Relaxed point defects in Nb5Si3 (I4/mcm)

Each is one defect in a periodic cell, named by the atoms that it adds and removes. Nearby atoms may have rearranged, and its site needn't be the most stable one. Unless it was free, the lattice is the bulk crystal's, which may come from another functional.

Sr in place of one Nb atom (Nb39Si24Sr), relaxed in r2SCAN:
64
Lattice="-6.5861 -6.5861 0 6.5861 -6.5861 0 0 0 11.8817" pbc="T T T"
Nb -1.17 -11.05 1.712
Nb 4.414 -7.686 1.748
Nb 2.193 -5.465 1.748
Nb -1.091 -4.384 1.747
Nb -2.217 -7.671 1.762
Nb -4.378 -5.51 1.762
Nb 1.099 -2.194 1.762
Sr 1.047 -8.832 1.959
Si -0.002 -13.168 2.957
Si -3.289 -9.881 2.957
Si -0.058 -6.478 3.036
Si -3.185 -3.351 3.036
Nb 1.116 -11.06 4.232
Nb -1.181 -8.763 4.232
Nb -4.387 -7.68 4.173
Nb 2.279 -7.6 4.246
Nb -2.19 -5.483 4.215
Nb 4.396 -5.483 4.181
Nb 1.113 -4.363 4.189
Nb -1.07 -2.18 4.189
Nb -3.287 -9.87 5.946
Si 0.851 -9.029 5.894
Nb -6.577 -6.58 5.946
Si 0.858 -2.435 5.947
Si -0.844 -10.723 5.951
Si -2.451 -7.424 5.969
Si 4.156 -7.426 5.96
Nb 0.004 -6.577 5.951
Si -4.13 -5.744 5.969
Si 2.453 -5.723 5.96
Si -0.835 -4.128 5.95
Nb -3.284 -3.289 5.951
Nb 1.093 -10.966 7.706
Nb -1.087 -8.786 7.706
Nb -4.392 -7.685 7.712
Nb 2.193 -7.686 7.698
Nb -2.188 -5.481 7.708
Nb 4.392 -5.487 7.704
Nb 1.095 -4.385 7.707
Nb -1.092 -2.198 7.707
Si 3.289 -9.878 8.908
Si 0.001 -6.59 8.908
Si 3.292 -3.292 8.901
Si 0.001 -0.001 8.901
Nb -1.112 -10.991 10.088
Nb 1.098 -8.781 10.105
Nb -2.213 -7.681 10.087
Nb 4.394 -7.691 10.094
Nb -4.388 -5.506 10.087
Nb 2.189 -5.485 10.094
Nb -1.102 -4.395 10.117
Nb 1.096 -2.197 10.106
Si 0.839 -10.761 11.832
Si -0.881 -9.04 11.832
Nb -0.013 -6.57 11.829
Si 4.122 -5.757 11.845
Nb -3.277 -3.307 11.829
Si -4.145 -7.438 11.867
Si 2.447 -7.432 11.866
Si -2.452 -5.745 11.871
Si 0.846 -4.136 11.87
Nb 3.279 -3.298 11.854
Si -0.843 -2.447 11.87
Nb -0.005 -0.015 11.854

Sr in place of one Si atom (Nb40Si23Sr), relaxed in r2SCAN:
64
Lattice="-6.5861 -6.5861 0 6.5861 -6.5861 0 0 0 11.8817" pbc="T T T"
Si 0.827 -10.739 0.011
Si -4.153 -7.413 0.011
Si 4.153 -5.759 0.011
Si -0.827 -2.433 0.011
Nb -1.19 -10.853 1.712
Nb 4.267 -7.776 1.712
Nb -4.267 -5.396 1.712
Nb 1.19 -2.319 1.712
Nb 1.087 -8.765 1.767
Nb -2.179 -7.673 1.767
Nb 2.179 -5.499 1.767
Nb -1.087 -4.408 1.767
Si 0 -6.586 2.97
Si -3.293 -3.293 2.97
Si 3.293 -3.293 2.97
Sr 0 0 2.97
Nb 1.19 -10.853 4.229
Nb -1.087 -8.765 4.174
Nb -4.267 -7.776 4.229
Nb 2.179 -7.673 4.174
Nb -2.179 -5.499 4.174
Nb 4.267 -5.396 4.229
Nb 1.087 -4.408 4.174
Nb -1.19 -2.319 4.229
Si -0.827 -10.739 5.93
Si 4.153 -7.413 5.93
Si -4.153 -5.759 5.93
Si 0.827 -2.433 5.93
Si 0.839 -9.01 5.964
Si -2.424 -7.426 5.964
Nb 0 -6.586 5.952
Si 2.424 -5.747 5.964
Si -0.839 -4.162 5.964
Nb -3.293 -3.293 5.952
Nb 3.293 -3.293 5.952
Nb 0 0 6.125
Nb 1.105 -10.963 7.714
Nb -1.101 -8.783 7.71
Nb -4.377 -7.691 7.714
Nb 2.197 -7.687 7.71
Nb -2.197 -5.485 7.71
Nb 4.377 -5.481 7.714
Nb 1.101 -4.389 7.71
Nb -1.105 -2.209 7.714
Si 0 -6.586 8.911
Si -3.293 -3.293 8.911
Si 3.293 -3.293 8.911
Si 0 0 8.911
Nb -1.105 -10.963 10.108
Nb 1.101 -8.783 10.112
Nb -2.197 -7.687 10.112
Nb 4.377 -7.691 10.108
Nb -4.377 -5.481 10.108
Nb 2.197 -5.485 10.112
Nb -1.101 -4.389 10.112
Nb 1.105 -2.209 10.108
Nb 0 0 11.697
Si -0.839 -9.01 11.858
Si 2.424 -7.426 11.858
Nb 0 -6.586 11.871
Si -2.424 -5.747 11.858
Si 0.839 -4.162 11.858
Nb -3.293 -3.293 11.871
Nb 3.293 -3.293 11.871
